Relaxed structures: Pnma PtSi(011) on P63mc CdSe(10-10)

3 cells of PtSi(011) on 4 of CdSe(10-10), with [01-1] along [0001]; the film is strained by +2.9% and +1.5% in the plane and −1.8% along its normal. The learned potential PET-MAD placed the film on the substrate, for up to three pairs of terminations. DFT then relaxed up to 6 Å on each side of the interface, with the rest of the substrate held and the rest of the film rigid, and the same atoms of each slab alone.

The interface (48 Cd, 48 Pt, 48 Se and 48 Si atoms), relaxed in r2SCAN+rVV10:
192
Lattice="0 7.0487 0 -17.3138 0 0 0 0 46.08" pbc="T T F"
Se -15.15 4.154 6.616
Se -10.822 4.154 6.616
Se -6.494 4.154 6.616
Se -2.165 4.154 6.616
Cd -15.146 6.536 7.453
Cd -10.818 6.536 7.453
Cd -6.49 6.536 7.453
Cd -2.161 6.536 7.453
Cd -12.985 3.524 7.964
Cd -8.657 3.524 7.964
Cd -4.328 3.524 7.964
Cd 0 3.524 7.964
Se -12.984 0.805 8.084
Se -8.656 0.805 8.084
Se -4.327 0.805 8.084
Se 0.001 0.805 8.084
Se -12.986 4.354 10.518
Se -8.658 4.354 10.518
Se -4.329 4.354 10.518
Se -0.001 4.354 10.518
Cd -12.985 7.003 10.603
Cd -8.656 7.003 10.603
Cd -4.328 7.003 10.603
Cd 0.001 7.003 10.603
Se -15.15 0.87 11.796
Se -10.821 0.87 11.796
Se -6.493 0.87 11.796
Se -2.164 0.87 11.796
Cd -15.15 3.523 11.796
Cd -10.821 3.523 11.796
Cd -6.493 3.523 11.796
Cd -2.164 3.523 11.796
Se -15.15 4.394 14.295
Se -10.821 4.394 14.295
Se -6.493 4.394 14.295
Se -2.164 4.394 14.295
Cd -15.15 7.047 14.295
Cd -10.821 7.047 14.295
Cd -6.493 7.047 14.295
Cd -2.164 7.047 14.295
Se -12.985 0.87 15.544
Se -8.657 0.87 15.544
Se -4.329 0.87 15.544
Se 0 0.87 15.544
Cd -12.985 3.523 15.544
Cd -8.657 3.523 15.544
Cd -4.329 3.523 15.544
Cd 0 3.523 15.544
Se -12.985 4.394 18.044
Se -8.657 4.394 18.044
Se -4.329 4.394 18.044
Se 0 4.394 18.044
Cd -12.985 7.047 18.044
Cd -8.657 7.047 18.044
Cd -4.329 7.047 18.044
Cd 0 7.047 18.044
Se -15.15 0.87 19.293
Se -10.821 0.87 19.293
Se -6.493 0.87 19.293
Se -2.164 0.87 19.293
Cd -15.15 3.523 19.293
Cd -10.821 3.523 19.293
Cd -6.493 3.523 19.293
Cd -2.164 3.523 19.293
Se -15.15 4.394 21.792
Se -10.821 4.394 21.792
Se -6.493 4.394 21.792
Se -2.164 4.394 21.792
Cd -15.15 7.047 21.792
Cd -10.821 7.047 21.792
Cd -6.493 7.047 21.792
Cd -2.164 7.047 21.792
Cd -0.002 3.477 22.937
Se -4.333 0.829 23.001
Se -8.653 0.898 22.967
Cd -12.966 3.495 23.011
Cd -4.344 3.464 22.972
Se -12.977 0.851 23.128
Se -0.014 0.86 23.092
Cd -8.653 3.56 23.099
Cd -8.449 6.896 25.349
Se -4.563 4.26 25.447
Se -17.278 4.561 25.359
Cd -4.582 6.863 25.423
Se -12.803 4.463 25.483
Se -8.446 4.289 25.629
Cd -12.841 0.036 25.702
Cd -0.204 0.126 25.669
Cd -2.186 3.874 26.531
Se -15.18 1.131 26.57
Se -2.522 1.116 26.577
Se -10.481 1.023 26.66
Cd -15.148 3.901 26.703
Se -6.536 0.586 26.945
Cd -10.724 3.795 26.971
Cd -6.294 3.23 27.273
Si -9.496 1.095 28.839
Si -8.519 4.645 28.839
Si -15.009 1.108 28.908
Si -3.351 1.152 28.85
Si -14.208 4.717 28.937
Si -2.648 4.675 28.881
Pt -7.508 6.792 29.514
Pt -4.505 3.245 29.64
Pt -16.022 3.264 29.716
Pt -10.332 3.268 29.685
Pt -13.216 6.777 29.777
Pt -1.606 6.764 29.797
Pt -13.257 2.583 29.941
Pt -7.474 2.647 29.902
Pt -10.313 6.077 29.931
Pt -4.426 6.15 29.898
Pt -1.686 2.578 30.023
Pt -16.021 6.127 30.009
Si -17.091 1.19 30.504
Si -5.606 1.162 30.481
Si -6.333 4.738 30.482
Si -0.587 4.662 30.547
Si -11.371 1.163 30.572
Si -12.188 4.666 30.574
Si -8.45 6.415 31.69
Si -14.949 2.883 31.825
Si -9.193 2.882 31.782
Si -3.455 2.865 31.795
Si -2.737 6.393 31.829
Si -14.253 6.376 31.867
Pt -7.446 1.431 32.607
Pt -10.182 4.94 32.63
Pt -4.478 4.933 32.636
Pt -13.193 1.4 32.658
Pt -1.692 1.403 32.673
Pt -16.035 4.929 32.67
Pt -16.137 0.82 32.764
Pt -10.315 0.824 32.799
Pt -4.622 0.81 32.764
Pt -1.565 4.33 32.824
Pt -7.297 4.383 32.767
Pt -13.074 4.343 32.862
Si -17.099 2.88 33.668
Si -11.292 2.896 33.662
Si -5.562 2.892 33.658
Si -12.082 6.423 33.679
Si -6.376 6.438 33.653
Si -0.603 6.419 33.662
Si -14.18 1.181 34.793
Si -8.409 1.181 34.793
Si -2.637 1.181 34.793
Si -15.042 4.705 34.795
Si -9.271 4.705 34.795
Si -3.5 4.705 34.795
Pt -13.232 3.266 35.646
Pt -7.46 3.266 35.646
Pt -1.689 3.266 35.646
Pt -15.991 6.791 35.648
Pt -10.22 6.791 35.648
Pt -4.448 6.791 35.648
Pt -16.079 2.656 35.853
Pt -10.307 2.656 35.853
Pt -4.536 2.656 35.853
Pt -13.143 6.181 35.853
Pt -7.372 6.181 35.853
Pt -1.601 6.181 35.853
Si -12.106 1.215 36.681
Si -6.334 1.215 36.681
Si -0.563 1.215 36.681
Si -17.117 4.741 36.678
Si -11.346 4.741 36.678
Si -5.575 4.741 36.678
Si -14.236 2.915 37.896
Si -8.464 2.915 37.896
Si -2.693 2.915 37.896
Si -14.99 6.438 37.901
Si -9.219 6.438 37.901
Si -3.448 6.438 37.901
Pt -16.109 1.472 38.545
Pt -10.338 1.472 38.545
Pt -4.567 1.472 38.545
Pt -13.116 4.998 38.551
Pt -7.345 4.998 38.551
Pt -1.574 4.998 38.551
Pt -13.165 0.836 38.784
Pt -7.394 0.836 38.784
Pt -1.622 0.836 38.784
Pt -16.063 4.36 38.781
Pt -10.292 4.36 38.781
Pt -4.521 4.36 38.781
Si -12.144 2.931 39.524
Si -6.372 2.931 39.524
Si -0.601 2.931 39.524
Si -17.077 6.458 39.531
Si -11.306 6.458 39.531
Si -5.535 6.458 39.531

The strained slab of Pnma PtSi(011) alone (48 Pt and 48 Si atoms), relaxed in r2SCAN+rVV10:
96
Lattice="0 7.0487 0 -17.3138 0 0 0 0 24" pbc="T T F"
Si -14.977 1.147 6.588
Si -9.206 1.147 6.588
Si -3.434 1.147 6.588
Si -14.229 4.671 6.588
Si -8.458 4.671 6.588
Si -2.687 4.671 6.588
Pt -16.011 3.236 7.487
Pt -10.24 3.236 7.487
Pt -4.468 3.236 7.487
Pt -13.196 6.761 7.488
Pt -7.424 6.761 7.488
Pt -1.653 6.761 7.488
Pt -13.205 2.569 7.696
Pt -7.433 2.569 7.696
Pt -1.662 2.569 7.696
Pt -16.002 6.093 7.694
Pt -10.231 6.093 7.694
Pt -4.46 6.093 7.694
Si -17.093 1.137 8.253
Si -11.321 1.137 8.253
Si -5.55 1.137 8.253
Si -12.113 4.661 8.253
Si -6.342 4.661 8.253
Si -0.571 4.661 8.253
Si -14.954 2.831 9.551
Si -9.183 2.831 9.551
Si -3.412 2.831 9.551
Si -14.253 6.355 9.552
Si -8.482 6.355 9.552
Si -2.711 6.355 9.552
Pt -13.222 1.365 10.405
Pt -7.45 1.365 10.405
Pt -1.679 1.365 10.405
Pt -15.985 4.89 10.407
Pt -10.213 4.89 10.407
Pt -4.442 4.89 10.407
Pt -16.138 0.773 10.555
Pt -10.366 0.773 10.555
Pt -4.595 0.773 10.555
Pt -13.068 4.297 10.553
Pt -7.297 4.297 10.553
Pt -1.526 4.297 10.553
Si -17.077 2.847 11.406
Si -11.305 2.847 11.406
Si -5.534 2.847 11.406
Si -12.13 6.371 11.406
Si -6.358 6.371 11.406
Si -0.587 6.371 11.406
Si -14.172 1.117 12.544
Si -8.401 1.117 12.544
Si -2.629 1.117 12.544
Si -15.034 4.642 12.546
Si -9.263 4.642 12.546
Si -3.492 4.642 12.546
Pt -13.224 3.202 13.397
Pt -7.452 3.202 13.397
Pt -1.681 3.202 13.397
Pt -15.983 6.728 13.399
Pt -10.212 6.728 13.399
Pt -4.44 6.728 13.399
Pt -16.071 2.593 13.605
Pt -10.3 2.593 13.605
Pt -4.528 2.593 13.605
Pt -13.135 6.118 13.605
Pt -7.364 6.118 13.605
Pt -1.593 6.118 13.605
Si -12.098 1.152 14.433
Si -6.326 1.152 14.433
Si -0.555 1.152 14.433
Si -17.109 4.677 14.43
Si -11.338 4.677 14.43
Si -5.567 4.677 14.43
Si -14.228 2.851 15.648
Si -8.456 2.851 15.648
Si -2.685 2.851 15.648
Si -14.982 6.374 15.653
Si -9.211 6.374 15.653
Si -3.44 6.374 15.653
Pt -16.101 1.409 16.297
Pt -10.33 1.409 16.297
Pt -4.559 1.409 16.297
Pt -13.108 4.934 16.303
Pt -7.337 4.934 16.303
Pt -1.566 4.934 16.303
Pt -13.157 0.772 16.536
Pt -7.386 0.772 16.536
Pt -1.614 0.772 16.536
Pt -16.055 4.297 16.532
Pt -10.284 4.297 16.532
Pt -4.513 4.297 16.532
Si -12.136 2.868 17.276
Si -6.365 2.868 17.276
Si -0.593 2.868 17.276
Si -17.069 6.394 17.282
Si -11.298 6.394 17.282
Si -5.527 6.394 17.282
